Relaxed structures: Fm-3m Cu(111) on Pnma SrCaGe(100)

8 cells of Cu(111) on 1 of SrCaGe(100), with [10-1] along [010]; the film is strained by +4.3% and −2.5% in the plane and −0.3% along its normal. The learned potential PET-MAD placed the film on the substrate, for up to three pairs of terminations. DFT then relaxed up to 6 Å on each side of the interface, with the rest of the substrate held and the rest of the film rigid, and the same atoms of each slab alone.

The interface (Ca12Cu48Ge12Sr12), relaxed in r2SCAN+rVV10:
84
Lattice="4.9227 0 0 0 9.1155 0 0 0 50.4" pbc="T T F"
Sr 1.231 7.435 7.377
Ca 1.227 3.66 8.02
Ge 3.691 5.596 8.602
Ge 1.231 0.964 9.218
Ca 3.695 8.568 9.783
Sr 3.694 2.925 10.738
Sr 1.232 6.218 11.12
Ca 1.23 0.674 12.2
Ge 3.692 8.149 12.826
Ge 1.231 3.591 13.098
Ca 3.692 5.234 13.789
Sr 3.692 1.632 14.81
Sr 1.231 7.484 15.158
Ca 1.231 3.881 16.179
Ge 3.692 5.525 16.87
Ge 1.231 0.967 17.143
Ca 3.692 8.439 17.834
Sr 3.692 2.926 18.854
Sr 1.231 6.189 19.203
Ca 1.231 0.677 20.223
Ge 3.692 8.149 20.915
Ge 1.231 3.591 21.187
Ca 3.692 5.234 21.878
Sr 3.692 1.632 22.899
Sr 1.231 7.484 23.247
Ca 1.231 3.881 24.268
Ge 3.692 5.525 24.959
Ge 1.231 0.967 25.232
Ca 3.691 8.41 25.857
Sr 3.687 2.916 26.958
Sr 1.23 6.118 27.434
Ca 1.228 0.464 28.305
Ge 3.685 8.033 28.748
Ge 1.222 3.498 29.46
Ca 3.698 5.482 30.34
Sr 3.699 1.618 30.524
Cu 0.544 3.61 32.662
Cu 1.729 1.342 32.941
Cu 2.997 3.608 32.916
Cu 1.752 5.887 32.883
Cu 2.981 8.145 32.868
Cu 0.507 8.151 32.878
Cu 4.223 5.878 33.024
Cu 4.217 1.278 33.158
Cu 1.735 4.43 34.907
Cu 4.22 4.393 34.939
Cu 2.964 6.7 34.95
Cu 1.742 8.988 34.913
Cu 0.533 2.204 34.968
Cu 2.962 2.162 34.997
Cu 0.53 6.704 34.954
Cu 4.203 8.909 34.999
Cu 0.512 0.702 36.975
Cu 2.971 0.69 36.989
Cu 1.743 2.99 36.997
Cu 4.204 2.974 37.004
Cu 2.973 5.25 36.97
Cu 0.513 5.252 36.978
Cu 1.743 7.543 36.982
Cu 4.203 7.508 37.004
Cu 1.741 1.527 39.02
Cu 4.202 1.527 39.02
Cu 0.51 3.805 39.02
Cu 2.972 3.805 39.02
Cu 1.741 6.084 39.02
Cu 4.202 6.084 39.02
Cu 0.51 8.363 39.02
Cu 2.972 8.363 39.02
Cu 1.739 0.07 41.042
Cu 4.2 0.07 41.042
Cu 0.508 2.349 41.042
Cu 2.97 2.349 41.042
Cu 1.739 4.628 41.042
Cu 4.2 4.628 41.042
Cu 0.508 6.906 41.042
Cu 2.97 6.906 41.042
Cu 0.51 0.89 43.053
Cu 2.971 0.89 43.053
Cu 1.74 3.168 43.053
Cu 4.202 3.168 43.053
Cu 0.51 5.447 43.053
Cu 2.971 5.447 43.053
Cu 1.74 7.726 43.053
Cu 4.202 7.726 43.053

The strained slab of Fm-3m Cu(111) alone (Cu48), relaxed in r2SCAN+rVV10:
48
Lattice="4.9227 0 0 0 9.1155 0 0 0 24" pbc="T T F"
Cu 1.738 1.311 6.943
Cu 4.199 1.31 6.944
Cu 0.507 3.59 6.944
Cu 2.969 3.59 6.943
Cu 1.739 5.87 6.944
Cu 4.2 5.869 6.943
Cu 0.506 8.148 6.944
Cu 2.968 8.148 6.943
Cu 0.507 2.136 8.951
Cu 2.968 2.137 8.951
Cu 1.737 4.415 8.951
Cu 4.198 4.416 8.951
Cu 0.509 6.694 8.951
Cu 2.97 6.695 8.951
Cu 1.738 8.974 8.951
Cu 4.199 8.973 8.952
Cu 0.507 0.69 10.983
Cu 2.968 0.691 10.982
Cu 1.738 2.968 10.983
Cu 4.199 2.969 10.982
Cu 0.505 5.248 10.982
Cu 2.966 5.247 10.982
Cu 1.737 7.527 10.982
Cu 4.199 7.526 10.983
Cu 1.737 1.52 13.011
Cu 4.199 1.52 13.011
Cu 0.507 3.799 13.011
Cu 2.968 3.799 13.011
Cu 1.737 6.078 13.011
Cu 4.199 6.078 13.011
Cu 0.507 8.357 13.011
Cu 2.968 8.357 13.011
Cu 1.735 0.063 15.032
Cu 4.197 0.063 15.032
Cu 0.505 2.342 15.032
Cu 2.966 2.342 15.032
Cu 1.735 4.621 15.032
Cu 4.197 4.621 15.032
Cu 0.505 6.9 15.032
Cu 2.966 6.9 15.032
Cu 0.506 0.883 17.044
Cu 2.967 0.883 17.044
Cu 1.737 3.162 17.044
Cu 4.198 3.162 17.044
Cu 0.506 5.441 17.044
Cu 2.967 5.441 17.044
Cu 1.737 7.719 17.044
Cu 4.198 7.719 17.044
